Relaxed point defects in MgZnSi2As4 (I-4)

Each is one defect in a periodic cell, named by the atoms that it adds and removes. Nearby atoms may have rearranged, and its site needn't be the most stable one. Unless it was free, the lattice is the bulk crystal's, which may come from another functional.

Sb in place of one Si atom (As24Mg6SbSi11Zn6, charge -1), relaxed in r2SCAN:
48
Lattice="2.8709 -8.6127 -5.4465 2.8709 8.6127 -5.4465 8.6127 -2.8709 5.4465" pbc="T T T"
Zn 5.673 -2.862 -8.169
Si 8.591 -0.029 -8.172
Zn 5.644 2.877 -8.07
As 7.151 -1.403 -6.885
As 4.355 -4.447 -6.774
As 4.357 1.235 -6.752
Si 5.87 -0.069 -5.474
Si 11.48 -0.023 -5.454
Mg 8.59 -2.922 -5.399
Mg 2.896 -2.836 -5.376
Mg 2.876 8.597 -5.448
Si 5.638 -5.788 -5.302
As 7.435 1.166 -4.29
As 4.264 4.596 -4.225
As 6.982 -4.356 -3.981
As 12.784 -4.36 -4.048
As 10.228 -1.457 -4.038
As 4.493 -1.321 -4.012
As 4.314 -7.142 -3.918
Sb 5.607 2.643 -2.9
Zn 8.628 -5.735 -2.734
Si 11.515 -2.908 -2.708
Si 5.717 -2.847 -2.683
Zn 8.685 -0.122 -2.718
Zn 2.859 0.076 -2.724
Zn 8.58 5.694 -2.704
As 7.267 -7.351 -1.462
As 1.433 -1.504 -1.534
As 9.969 1.573 -1.456
As 10.004 -9.927 -1.404
As 10.014 -4.174 -1.365
As 4.194 -4.112 -1.368
As 7.223 -1.561 -1.355
As 7.218 4.157 -1.349
As 4.068 1.377 -1.024
Mg 5.813 -5.694 -0.152
Si 2.778 -2.746 -0.069
Mg 11.48 0.051 -0.07
Si 8.64 -2.843 0.021
Si 8.629 2.858 -0.007
Mg 5.773 -0.054 0.154
As 9.889 -7.226 1.398
As 7.3 -4.243 1.359
As 4.131 -1.522 1.42
As 9.931 -1.398 1.39
As 7.352 1.495 1.424
Si 8.566 -5.742 2.676
Si 8.622 0.022 2.759

Sb in place of one Si atom (As24Mg6SbSi11Zn6, charge -3), loosely relaxed in r2SCAN:
48
Lattice="2.8709 -8.6127 -5.4465 2.8709 8.6127 -5.4465 8.6127 -2.8709 5.4465" pbc="T T T"
Zn 5.648 -2.929 -8.503
Zn 5.576 2.694 -8.099
As 7.121 -1.414 -7.297
As 4.311 -4.361 -6.925
As 4.422 0.933 -6.857
Si 5.615 -5.68 -5.455
Mg 2.996 -2.724 -5.423
Mg 8.317 -2.521 -5.343
Mg 8.431 2.649 -5.149
Sb 6.691 -0.056 -4.821
As 4.367 4.297 -4.26
As 12.632 -4.453 -4.246
As 10.319 -1.454 -4.178
As 4.419 -7.141 -4.07
As 6.982 -4.338 -4.063
As 4.562 -1.363 -3.831
Si 5.782 -8.717 -2.891
As 7.398 1.837 -2.86
Si 11.519 -2.914 -2.816
Zn 8.715 -0.32 -2.801
Zn 8.545 -5.777 -2.732
Zn 2.874 0.073 -2.693
Si 11.505 2.813 -2.739
Si 5.692 -3.021 -2.594
Si 5.591 3.228 -2.597
As 10.048 -9.885 -1.476
As 7.122 -7.356 -1.377
As 10.006 -4.219 -1.442
As 7.274 -1.747 -1.362
As 1.495 -1.567 -1.441
As 10.108 1.485 -1.41
As 4.165 1.757 -1.398
As 4.211 -4.362 -1.303
As 7.026 4.549 -1.233
Mg 5.822 0.102 -0.357
Si 8.425 2.837 -0.325
Mg 11.61 -0.237 -0.245
Si 8.668 -8.584 -0.063
Si 2.88 -2.886 -0.062
Si 8.644 -2.977 0.044
Mg 11.45 5.694 0.019
As 4.303 -1.429 1.149
As 9.935 -1.464 1.339
As 7.239 1.48 1.278
As 9.997 -7.199 1.352
As 7.294 -4.336 1.413
Si 8.6 0.052 2.615
Zn 5.69 -2.83 2.681

Sb in place of one Si atom (As24Mg6SbSi11Zn6, charge -2, atomic moments summing to 0.4 μB), loosely relaxed in r2SCAN:
48
Lattice="2.8709 -8.6127 -5.4465 2.8709 8.6127 -5.4465 8.6127 -2.8709 5.4465" pbc="T T T"
Mg 5.714 0.065 -10.784
Zn 5.79 -2.831 -8.278
As 7.387 -1.267 -7.259
As 4.357 -4.329 -6.874
As 4.285 1.316 -6.935
Mg 8.553 -2.763 -5.585
Sb 5.344 -0.723 -5.627
Si 5.765 -5.593 -5.466
Mg 2.871 2.821 -5.438
Si 5.779 5.675 -5.449
Mg 2.975 -2.78 -5.318
Mg 8.553 2.601 -5.291
As 4.564 -7.082 -4.125
As 7.022 -4.186 -4.055
As 10.125 -1.341 -4.14
As 4.464 4.304 -4.079
As 12.722 -4.306 -4.042
As 6.831 1.204 -4.032
As 4.079 -1.512 -3.366
Si 5.986 -8.599 -2.973
Zn 8.631 -5.632 -2.753
Si 11.4 -2.812 -2.772
Zn 8.579 0.041 -2.783
Si 5.805 2.874 -2.776
Zn 2.935 -5.785 -2.732
Si 11.487 2.809 -2.686
Si 5.681 -2.922 -2.542
Zn 2.628 0.135 -2.342
As 7.284 -7.27 -1.469
As 10.03 -9.898 -1.412
As 10.053 -4.169 -1.351
As 7.338 -1.646 -1.404
As 9.98 1.533 -1.367
As 4.262 1.711 -1.369
As 7.222 4.222 -1.39
As 4.31 -4.348 -1.253
As 1.336 -1.651 -1.205
Mg 5.84 0.042 -0.238
Si 8.633 -8.588 -0.042
Si 8.631 -2.926 0.047
Si 8.602 2.912 -0.029
As 4.374 -1.496 1.169
As 9.95 -7.23 1.389
As 7.316 -4.366 1.403
As 7.282 1.516 1.355
As 9.893 -1.484 1.462
Zn 5.781 -2.887 2.679
Si 8.599 0.064 2.71

Sb in place of one Si atom (As48Mg12SbSi23Zn12, charge +1), relaxed in r2SCAN:
96
Lattice="-8.6127 -8.6127 -5.4465 8.6127 -8.6127 -5.4465 5.7418 -5.7418 10.8931" pbc="T T T"
As 1.568 -15.749 -9.508
Zn 0 -14.356 -8.192
As 1.404 -18.566 -6.88
As -4.363 -12.767 -6.868
As 1.375 -12.77 -6.866
Mg 2.922 -14.315 -5.533
Si 5.732 -11.485 -5.453
Si 0.004 -11.434 -5.498
Mg -2.88 -8.612 -5.446
Mg 2.866 -8.622 -5.432
Mg 8.605 -8.622 -5.445
As 1.445 -15.956 -4.197
As -1.442 -12.764 -4.198
As 4.462 -18.65 -4.058
As 4.446 -12.885 -4.056
As -4.469 -10.086 -4.069
As 7.029 -10.104 -4.056
As -1.297 -7.15 -4.053
As 1.285 -10.108 -4.043
As 4.444 -7.134 -4.049
Zn 8.607 -11.513 -2.752
Zn 2.931 -11.442 -2.75
Zn 2.918 -17.29 -2.702
Sb -0.003 -14.363 -2.721
Si 5.742 -14.358 -2.722
Zn -2.916 -11.435 -2.705
Si -5.754 -8.615 -2.739
Si -0.001 -8.619 -2.721
Si 5.751 -8.61 -2.736
Zn 2.857 -5.751 -2.729
Zn -2.866 -5.749 -2.731
As 4.258 -21.398 -1.39
As 4.258 -15.653 -1.404
As 7.215 -13.06 -1.403
As -1.475 -9.915 -1.393
As 4.289 -9.896 -1.392
As -4.253 -7.345 -1.422
As 1.474 -7.328 -1.398
As 7.246 -7.333 -1.417
As -1.487 -4.182 -1.383
As 1.591 -12.914 -1.261
Si 8.614 -8.675 -0.051
Mg 5.691 -5.796 -0.085
Mg 5.738 -17.23 -0.002
Si 2.925 -14.357 0.039
Si 8.609 -14.351 -0.005
Mg 5.755 -11.481 -0.001
Si -2.874 -8.623 0.001
Si 2.868 -8.62 -0.004
Mg -0.005 -5.759 0
Si 2.859 -2.88 -0.006
Mg -0.047 -11.441 0.085
As 4.159 -18.705 1.391
As 1.586 -15.724 1.404
As 7.318 -15.748 1.385
As -1.59 -12.994 1.415
As 9.9 -12.961 1.394
As 4.192 -12.946 1.418
As 1.589 -9.993 1.42
As 7.32 -9.997 1.405
As -1.586 -7.227 1.396
As 4.159 -7.223 1.389
As 1.581 -4.285 1.383
Si 2.873 -17.222 2.715
Si 8.611 -17.222 2.714
Zn -0.005 -14.364 2.744
Zn 5.771 -14.344 2.722
Zn 11.457 -14.347 2.741
Si -2.868 -11.499 2.738
Si 2.863 -11.493 2.739
Si 8.614 -11.485 2.725
Zn 5.675 -8.66 2.698
Zn -0.008 -8.604 2.731
Si 2.867 -5.749 2.725
As 4.34 -15.898 4.018
As -1.395 -10.191 4.048
As 4.356 -4.457 4.04
As 10.072 -15.933 4.055
As 1.383 -12.784 4.054
As 7.149 -12.776 4.062
As 4.327 -10.208 4.067
As 10.087 -10.193 4.053
As 1.392 -7.037 4.054
As 7.014 -7.191 4.195
Si -0.005 -11.483 5.447
Si 5.736 -11.497 5.449
Si 11.48 -11.488 5.447
Mg 2.874 -2.89 5.444
Mg 8.654 -8.671 5.528
Mg 2.854 -8.622 5.45
Si 5.681 -5.747 5.497
As 1.288 -10.101 6.847
As 7.006 -10.106 6.859
As 4.405 -7.15 6.876
Si 5.723 -8.622 8.189
As 7.208 -7.326 9.498

Sb in place of one Si atom (As48Mg12SbSi23Zn12, atomic moments summing to 0.6 μB), relaxed in r2SCAN:
96
Lattice="-8.6127 -8.6127 -5.4465 8.6127 -8.6127 -5.4465 5.7418 -5.7418 10.8931" pbc="T T T"
As 1.544 -15.734 -9.5
Zn -0.017 -14.339 -8.171
As 1.393 -18.597 -6.919
As -4.378 -12.755 -6.896
As 1.355 -12.75 -6.849
Mg 2.905 -14.33 -5.545
Si 5.716 -11.485 -5.45
Si -0.05 -11.41 -5.505
Mg 2.854 -8.613 -5.412
Mg 8.599 -8.619 -5.446
As 1.493 -16.004 -4.239
As -1.494 -12.707 -4.235
As 4.432 -12.889 -4.066
As -4.478 -10.081 -4.071
As 1.272 -10.108 -4.051
As 7.021 -10.102 -4.063
As -1.306 -7.154 -4.062
As 4.459 -18.652 -4.048
As 4.45 -7.132 -4.047
Zn 8.596 -11.536 -2.781
Si -5.771 -8.615 -2.752
Zn 2.912 -17.284 -2.707
Sb -0.017 -14.373 -2.743
Si 5.731 -14.359 -2.727
Zn -2.923 -11.423 -2.713
Zn 2.928 -11.439 -2.744
Si -0.009 -8.625 -2.728
Si 5.761 -8.599 -2.728
Zn -2.869 -5.756 -2.745
Zn 2.842 -5.761 -2.727
As 4.253 -21.386 -1.383
As 4.249 -15.636 -1.399
As 7.211 -13.064 -1.407
As -1.473 -9.919 -1.385
As 4.287 -9.881 -1.401
As -4.253 -7.351 -1.436
As 1.464 -7.338 -1.394
As 7.254 -7.337 -1.398
As -1.506 -4.179 -1.386
As 1.621 -12.881 -1.251
Si 8.653 -8.689 -0.057
Mg 5.696 -5.762 -0.101
Si 2.864 -20.087 0.007
Mg 5.734 -17.219 -0.014
Si 2.925 -14.313 0.037
Si 8.618 -14.341 -0.005
Mg 5.756 -11.463 -0.013
Si -2.88 -8.63 -0.001
Si 2.867 -8.618 0.002
Mg -0.021 -5.763 -0.013
Si 2.856 -2.874 -0.019
Mg -0.032 -11.458 0.081
As 4.161 -18.69 1.39
As 1.584 -15.708 1.383
As 7.321 -15.741 1.373
As -1.605 -13.007 1.397
As 4.21 -12.924 1.419
As 9.903 -12.946 1.4
As 1.579 -9.985 1.428
As 7.323 -9.992 1.394
As -1.594 -7.227 1.392
As 4.167 -7.212 1.373
As 1.579 -4.295 1.357
Si 2.866 -17.199 2.699
Si 8.593 -17.223 2.717
Zn -0.017 -14.366 2.724
Zn 5.791 -14.311 2.697
Si -2.863 -11.507 2.728
Si 2.854 -11.498 2.734
Si 8.611 -11.468 2.726
Zn 5.673 -8.652 2.699
Zn -0.012 -8.599 2.734
Si 2.872 -5.744 2.714
Zn 11.427 -14.334 2.777
As 4.346 -15.857 3.97
As 1.368 -12.788 4.049
As -1.399 -10.193 4.049
As 1.393 -7.029 4.047
As 4.352 -4.459 4.042
As 10.045 -15.935 4.07
As 7.155 -12.762 4.068
As 4.315 -10.206 4.052
As 10.084 -10.179 4.063
As 6.957 -7.235 4.236
Mg 2.857 -14.362 5.432
Si 5.722 -11.49 5.443
Mg 2.875 -2.881 5.434
Si -0.013 -11.487 5.45
Mg 8.627 -8.66 5.535
Mg 2.855 -8.615 5.45
Si 5.654 -5.786 5.501
As 1.282 -10.093 6.844
As 6.995 -10.117 6.87
As 4.358 -7.137 6.915
Si 5.703 -8.621 8.184
As 7.194 -7.326 9.49
